Relaxed crystal structures

IrTe6Br3 (R-3c), relaxed in r2SCAN+rVV10:
{"group": "R-3c", "cell": {"a": 14.775, "c": 9.832}, "sites": [["Ir", "6a", 0, 0, 0.25], ["Te", "36f", 0.0746, 0.1715, 0.0951], ["Br", "18e", 0.7296, 0, 0.25]]}

Rb6AsI3 (R-3c), relaxed in r2SCAN+rVV10:
{"group": "R-3c", "cell": {"a": 14.053, "c": 16.568}, "sites": [["As", "6a", 0, 0, 0.25], ["Rb", "36f", 0.1988, 0.0354, 0.1236], ["I", "18e", 0.3972, 0, 0.25]]}

Rb6I3Cl (R-3c), relaxed in r2SCAN+rVV10:
{"group": "R-3c", "cell": {"a": 14.349, "c": 16.628}, "sites": [["Cl", "6a", 0, 0, 0.25], ["Rb", "36f", 0.1832, 0.0267, 0.114], ["I", "18e", 0.3804, 0, 0.25]]}

RhPo6Cl3 (R-3c), relaxed in r2SCAN+rVV10:
{"group": "R-3c", "cell": {"a": 14.659, "c": 10.106}, "sites": [["Rh", "6a", 0, 0, 0.25], ["Po", "36f", 0.0811, 0.1804, 0.0975], ["Cl", "18e", 0.7256, 0, 0.25]]}

In6RhCl3 (R-3c), relaxed in r2SCAN+rVV10:
{"group": "R-3c", "cell": {"a": 12.718, "c": 12.215}, "sites": [["Rh", "6a", 0, 0, 0.25], ["In", "36f", 0.2052, 0.1089, 0.1481], ["Cl", "18e", 0.4434, 0, 0.25]]}

Cd6RhCl3 (R-3c), relaxed in r2SCAN+rVV10:
{"group": "R-3c", "cell": {"a": 11.661, "c": 12.554}, "sites": [["Rh", "6a", 0, 0, 0.25], ["Cd", "36f", 0.2043, 0.0846, 0.1243], ["Cl", "18e", 0.4911, 0, 0.25]]}

Ca6Sb3As (R-3c), relaxed in r2SCAN+rVV10:
{"group": "R-3c", "cell": {"a": 12.184, "c": 14.416}, "sites": [["As", "6a", 0, 0, 0.25], ["Ca", "36f", 0.1975, 0.0289, 0.1195], ["Sb", "18e", 0.3901, 0, 0.25]]}

Rb3TlBr6 (R-3c), relaxed in r2SCAN+rVV10:
{"group": "R-3c", "cell": {"a": 12.886, "c": 14.452}, "sites": [["Tl", "6a", 0, 0, 0.25], ["Br", "36f", 0.1836, 0.035, 0.1274], ["Rb", "18e", 0.3964, 0, 0.25]]}

Tl6AsCl3 (R-3c), relaxed in r2SCAN+rVV10:
{"group": "R-3c", "cell": {"a": 11.686, "c": 16.325}, "sites": [["As", "6a", 0, 0, 0.25], ["Tl", "36f", 0.1993, 0.0222, 0.1265], ["Cl", "18e", 0.384, 0, 0.25]]}

LaI9 (R-3c), relaxed in r2SCAN+rVV10:
{"group": "R-3c", "cell": {"a": 14.909, "c": 14.934}, "sites": [["La", "6a", 0, 0, 0.25], ["I", "36f", 0.1883, 0.0781, 0.115], ["I", "18e", 0.6254, 0, 0.25]]}

YI9 (R-3c), relaxed in r2SCAN+rVV10:
{"group": "R-3c", "cell": {"a": 14.632, "c": 14.59}, "sites": [["Y", "6a", 0, 0, 0.25], ["I", "36f", 0.1848, 0.0786, 0.1203], ["I", "18e", 0.6213, 0, 0.25]]}

Na3RhTe6 (R-3c), relaxed in r2SCAN+rVV10:
{"group": "R-3c", "cell": {"a": 11.534, "c": 15.01}, "sites": [["Rh", "6a", 0, 0, 0.25], ["Te", "36f", 0.2041, 0.0699, 0.1341], ["Na", "18e", 0.4404, 0, 0.25]]}

RhTe6Cl3 (R-3c), relaxed in r2SCAN+D4:
{"group": "R-3c", "cell": {"a": 14.462, "c": 9.723}, "sites": [["Rh", "6a", 0, 0, 0.25], ["Te", "36f", 0.0783, 0.1758, 0.0939], ["Cl", "18e", 0.7329, 0, 0.25]]}

Cs3TlBr6 (R-3c), relaxed in r2SCAN+rVV10:
{"group": "R-3c", "cell": {"a": 13.459, "c": 14.608}, "sites": [["Tl", "6a", 0, 0, 0.25], ["Br", "36f", 0.1807, 0.042, 0.1314], ["Cs", "18e", 0.4016, 0, 0.25]]}
